Relaxed structures from a DFT study of Cl on C's site next to N on C's site in SiC (P63mc); 4H polytype

They can include metastable forms, forms that only their symmetry keeps from distorting, and reference structures, such as a clean host or a free molecule. Many lattices were held, and may come from another functional. Learned potentials proposed many of the starting structures, and made any amorphous part.

A supercell with the defect (46 C, 1 Cl, 1 N and 48 Si atoms, charge +2), relaxed in r2SCAN:
96
Lattice="9.2337 5.3311 0 -9.2337 5.3311 0 0 5.3311 10.0772" pbc="T T T"
Si 1.509 2.621 0.019
Si -6.108 5.315 0.001
Si -3.053 5.402 0.003
Si 0.052 5.376 0.013
Si 1.608 7.946 0.01
Si -1.56 8.033 0
Si -1.53 3.011 0.114
Si 0.285 10.476 0.115
Si 3.08 5.096 0.167
Si 5.422 5.106 0.167
C 4.604 7.976 1.845
C -1.548 2.678 1.908
C 1.52 2.656 1.902
C -6.162 5.328 1.887
C -3.088 5.342 1.888
C -0.016 5.338 1.898
C 6.105 5.355 1.892
C -4.64 7.998 1.891
C -1.557 8.011 1.881
C 1.538 8 1.893
C -0.001 10.654 1.909
C 2.995 5.312 2.01
Si 0.002 1.779 2.536
Si -4.626 4.436 2.501
Si -1.552 4.478 2.54
Si -6.165 7.101 2.532
Si -3.098 7.121 2.513
Si -0.008 7.12 2.513
Si 3.057 7.096 2.533
Si 6.127 7.112 2.519
Si -1.575 9.781 2.496
Si 1.492 4.429 2.57
Si 4.569 4.439 2.561
Si 1.561 9.76 2.557
C -1.541 4.447 4.414
C 1.528 4.42 4.446
C -6.158 7.105 4.424
C -3.083 7.116 4.402
C -0.002 7.112 4.404
C 3.075 7.11 4.419
C 6.151 7.118 4.406
C -4.619 9.776 4.435
C -1.543 9.794 4.393
C 1.545 9.777 4.437
C 4.608 9.764 4.393
C -0.008 12.437 4.419
Si -3.097 5.328 4.982
Si 0.011 5.326 5.005
Si 3.074 5.332 5.04
Si -4.621 8.011 5.027
Si -1.543 8.023 4.982
Si 1.539 7.996 5.038
Si 4.611 7.995 5.035
Si 7.688 7.999 5.036
Si -3.081 10.676 5.032
Si 0 10.669 5.043
Si -7.698 7.982 5.055
Si 3.091 10.665 5.052
C 0.019 5.327 6.91
C -4.606 8.034 6.906
C -1.533 8.024 6.898
C 1.536 7.998 6.925
C 4.617 8 6.918
C -6.153 10.67 6.927
C -3.06 10.684 6.919
C 0.019 10.672 6.938
C 6.153 10.662 6.881
C -1.537 13.342 6.927
C 1.548 13.318 6.942
C 3.128 10.669 6.962
Si -1.531 6.229 7.209
Si 1.555 6.226 7.546
Si -6.152 8.896 7.545
Si -3.072 8.922 7.531
Si 0.015 8.902 7.543
Si 6.146 8.885 7.543
Si -4.609 11.558 7.547
Si 4.668 11.619 7.516
Si 0.01 14.203 7.545
Si 3.078 8.875 7.557
Si 1.582 11.542 7.581
Si -1.523 11.569 7.557
N 4.92 11.83 9.247
C 3.007 8.759 9.431
C -6.126 8.878 9.439
C 0.018 8.913 9.449
C 6.11 8.898 9.426
C -3.05 8.965 9.439
C -4.603 11.54 9.444
C 0.028 14.176 9.448
Cl -1.532 6.205 9.457
C 1.561 6.185 9.45
C 1.655 11.508 9.485
C -1.505 11.592 9.454
Si -4.566 8.053 10.036
Si -4.655 13.296 10.071

A supercell with the defect (46 C, 1 Cl, 1 N and 48 Si atoms, charge +2), relaxed in HSE06:
96
Lattice="9.2337 5.3311 0 -9.2337 5.3311 0 0 5.3311 10.0772" pbc="T T T"
Si 1.507 2.617 0.02
Si -6.108 5.314 -0.001
Si -3.051 5.406 0.003
Si 0.053 5.377 0.013
Si 1.608 7.945 0.01
Si -1.563 8.036 0
Si -1.53 3.009 0.114
Si 0.285 10.475 0.115
Si 3.073 5.088 0.173
Si 5.413 5.125 0.154
C 4.603 7.974 1.841
C -1.55 2.677 1.908
C 1.517 2.653 1.903
C -6.164 5.327 1.886
C -3.089 5.342 1.888
C -0.017 5.337 1.899
C 6.097 5.353 1.888
C -4.641 8 1.889
C -1.559 8.01 1.881
C 1.537 7.999 1.894
C -0.003 10.652 1.91
C 2.991 5.305 2.016
Si 0 1.777 2.537
Si -4.628 4.434 2.499
Si -1.553 4.477 2.541
Si -6.167 7.101 2.532
Si -3.099 7.121 2.513
Si -0.01 7.12 2.513
Si 3.057 7.094 2.531
Si 6.124 7.111 2.518
Si -1.58 9.781 2.495
Si 1.488 4.425 2.574
Si 4.567 4.438 2.568
Si 1.559 9.759 2.559
C -1.541 4.446 4.414
C 1.527 4.418 4.449
C -6.158 7.104 4.424
C -3.084 7.115 4.401
C -0.003 7.112 4.405
C 3.075 7.109 4.418
C 6.15 7.117 4.405
C -4.619 9.776 4.438
C -1.544 9.795 4.392
C 1.545 9.777 4.439
C 4.607 9.762 4.392
C -0.009 12.437 4.42
Si -3.098 5.326 4.979
Si 0.01 5.326 5.006
Si 3.072 5.331 5.04
Si -4.621 8.01 5.027
Si -1.544 8.024 4.982
Si 1.538 7.995 5.038
Si 4.61 7.995 5.035
Si 7.687 7.998 5.037
Si -3.081 10.677 5.032
Si 0 10.668 5.044
Si -7.699 7.98 5.057
Si 3.092 10.665 5.054
C 0.019 5.327 6.911
C -4.606 8.038 6.904
C -1.533 8.024 6.898
C 1.536 7.998 6.926
C 4.616 8 6.918
C -6.153 10.671 6.927
C -3.059 10.685 6.919
C 0.02 10.673 6.939
C 6.154 10.66 6.876
C -1.538 13.342 6.929
C 1.548 13.317 6.944
C 3.132 10.67 6.965
Si -1.531 6.229 7.205
Si 1.555 6.226 7.546
Si -6.152 8.897 7.544
Si -3.072 8.923 7.532
Si 0.015 8.902 7.544
Si 6.144 8.886 7.543
Si -4.608 11.558 7.546
Si 4.676 11.624 7.515
Si 0.01 14.203 7.545
Si 3.078 8.875 7.559
Si 1.584 11.541 7.582
Si -1.522 11.569 7.558
N 4.968 11.852 9.228
C 3.004 8.752 9.434
C -6.126 8.877 9.438
C 6.102 8.903 9.428
C -3.046 8.975 9.439
C -4.602 11.538 9.443
C 0.028 14.175 9.449
Cl -1.524 6.205 9.458
C 1.561 6.182 9.45
C 0.019 8.913 9.45
C 1.659 11.506 9.487
C -1.503 11.595 9.455
Si -4.56 8.055 10.03
Si -4.657 13.29 10.069

A supercell with the defect (46 C, 1 Cl, 1 N and 48 Si atoms, charge +2), relaxed in PBEsol:
96
Lattice="9.2337 5.3311 0 -9.2337 5.3311 0 0 5.3311 10.0772" pbc="T T T"
Si 1.539 2.664 0.011
Si 4.589 2.659 0.009
Si -6.116 5.317 0.007
Si -3.077 5.375 0.006
Si 0.032 5.372 0.007
Si -1.544 8.003 0.004
Si 1.578 7.967 0.01
Si -1.525 3.043 0.13
Si 3.092 5.253 0.057
Si 0.314 10.476 0.128
Si 5.554 5.001 0.241
C -1.537 2.684 1.919
C 1.541 2.67 1.891
C -6.153 5.331 1.89
C -3.08 5.339 1.89
C -0.001 5.344 1.891
C 3.047 5.353 1.925
C 6.161 5.361 1.933
C -4.626 7.985 1.9
C -1.544 8.008 1.888
C 1.541 8.004 1.893
C 4.615 7.984 1.869
C 0.015 10.664 1.915
Si 0.015 1.788 2.528
Si -4.615 4.446 2.509
Si 4.585 4.439 2.52
Si -1.54 4.483 2.537
Si 1.53 4.453 2.527
Si -6.153 7.102 2.53
Si -3.088 7.115 2.518
Si 0.003 7.119 2.517
Si 3.066 7.109 2.534
Si 6.151 7.12 2.534
Si -1.539 9.781 2.515
Si 1.568 9.765 2.548
C 1.547 4.434 4.414
C -1.539 4.452 4.422
C -6.157 7.105 4.421
C -3.077 7.115 4.413
C 0.003 7.113 4.407
C 3.081 7.11 4.418
C 6.155 7.117 4.415
C -4.619 9.77 4.422
C -1.535 9.791 4.402
C 1.547 9.776 4.43
C 4.612 9.767 4.402
C 0 12.443 4.411
Si -3.097 5.332 4.998
Si 0.02 5.33 4.998
Si 3.083 5.332 5.034
Si -7.692 7.994 5.038
Si -4.62 8.003 5.029
Si -1.536 8.021 4.989
Si 1.544 7.997 5.032
Si 4.616 7.996 5.037
Si 7.696 7.999 5.031
Si -3.082 10.67 5.028
Si 0.004 10.672 5.036
Si 3.085 10.667 5.042
C 0.021 5.325 6.908
C -4.613 8.006 6.934
C -1.533 8.025 6.904
C 1.539 7.998 6.92
C 4.618 7.999 6.921
C -6.153 10.666 6.923
C -3.071 10.672 6.92
C 0.008 10.672 6.926
C 3.095 10.665 6.946
C 6.137 10.664 6.923
C -1.534 13.334 6.918
C 1.544 13.328 6.927
Si -1.53 6.231 7.221
Si 1.557 6.229 7.543
Si -6.159 8.895 7.548
Si -3.08 8.907 7.535
Si 0.017 8.903 7.54
Si 3.077 8.877 7.548
Si 6.156 8.871 7.542
Si 4.612 11.579 7.529
Si 0.006 14.205 7.541
Si -4.614 11.555 7.552
Si -1.534 11.559 7.552
Si 1.548 11.555 7.562
C 1.569 6.22 9.445
C -6.144 8.874 9.444
C -3.09 8.9 9.438
C 0.029 8.918 9.441
C 3.051 8.853 9.427
C 6.156 8.851 9.417
C -4.617 11.548 9.448
C -1.527 11.564 9.45
N 4.597 11.626 9.407
C 0.016 14.185 9.442
Cl -1.583 6.213 9.471
C 1.592 11.541 9.457
Si -4.616 8.026 10.075

A supercell with the defect (46 C, 1 Cl, 1 N and 48 Si atoms, charge +2), relaxed in RPBE:
96
Lattice="9.2337 5.3311 0 -9.2337 5.3311 0 0 5.3311 10.0772" pbc="T T T"
Si 1.537 2.662 0.011
Si 4.588 2.664 0.009
Si -6.115 5.319 0.005
Si -3.076 5.378 0.005
Si 0.035 5.372 0.006
Si -1.544 8.004 0.004
Si 1.581 7.963 0.009
Si -1.527 3.039 0.128
Si 3.105 5.242 0.065
Si 0.312 10.476 0.127
Si 5.538 4.996 0.245
C -1.537 2.684 1.918
C 1.54 2.67 1.892
C -6.154 5.331 1.889
C -3.08 5.339 1.889
C -0.003 5.343 1.891
C 3.04 5.354 1.933
C 6.163 5.362 1.933
C -4.627 7.984 1.901
C -1.545 8.008 1.887
C 1.54 8.005 1.893
C 4.614 7.984 1.868
C 0.014 10.664 1.915
Si 0.015 1.789 2.529
Si -4.616 4.446 2.509
Si 4.584 4.44 2.518
Si -1.541 4.483 2.538
Si 1.527 4.452 2.531
Si -6.153 7.102 2.531
Si -3.088 7.115 2.518
Si 0.002 7.119 2.516
Si 3.065 7.109 2.535
Si 6.149 7.12 2.534
Si -1.54 9.781 2.515
Si 1.568 9.765 2.549
C 1.546 4.433 4.416
C -1.539 4.451 4.422
C -6.157 7.106 4.421
C -3.077 7.115 4.412
C 0.003 7.113 4.406
C 3.081 7.111 4.419
C 6.155 7.118 4.414
C -4.619 9.771 4.421
C -1.535 9.792 4.403
C 1.546 9.776 4.43
C 4.611 9.767 4.402
C 0 12.443 4.411
Si -3.098 5.332 4.997
Si 0.019 5.329 4.998
Si 3.083 5.332 5.034
Si -7.693 7.993 5.04
Si -4.62 8.005 5.028
Si -1.536 8.021 4.989
Si 1.543 7.997 5.032
Si 4.616 7.996 5.037
Si 7.696 7.998 5.032
Si -3.082 10.67 5.027
Si 0.004 10.672 5.037
Si 3.085 10.667 5.042
C 0.021 5.325 6.909
C -4.613 8.008 6.932
C -1.533 8.026 6.903
C 1.537 7.998 6.92
C 4.618 8 6.921
C -6.153 10.666 6.923
C -3.071 10.673 6.92
C 0.009 10.672 6.927
C 3.096 10.665 6.945
C 6.138 10.664 6.921
C -1.534 13.334 6.919
C 1.545 13.327 6.928
Si -1.53 6.231 7.216
Si 1.557 6.229 7.543
Si -6.159 8.895 7.548
Si -3.08 8.908 7.534
Si 0.017 8.903 7.54
Si 3.076 8.877 7.547
Si 6.156 8.871 7.543
Si 4.613 11.581 7.527
Si 0.006 14.204 7.541
Si -4.614 11.556 7.552
Si -1.533 11.559 7.552
Si 1.551 11.554 7.565
C 1.568 6.218 9.444
C 3.045 8.846 9.423
C -6.144 8.876 9.444
C -3.089 8.903 9.437
C 0.027 8.917 9.441
C 6.159 8.853 9.416
C -4.615 11.55 9.447
C -1.524 11.565 9.45
N 4.606 11.638 9.397
C 0.017 14.184 9.442
Cl -1.578 6.212 9.469
C 1.6 11.537 9.46
Si -4.615 8.029 10.074
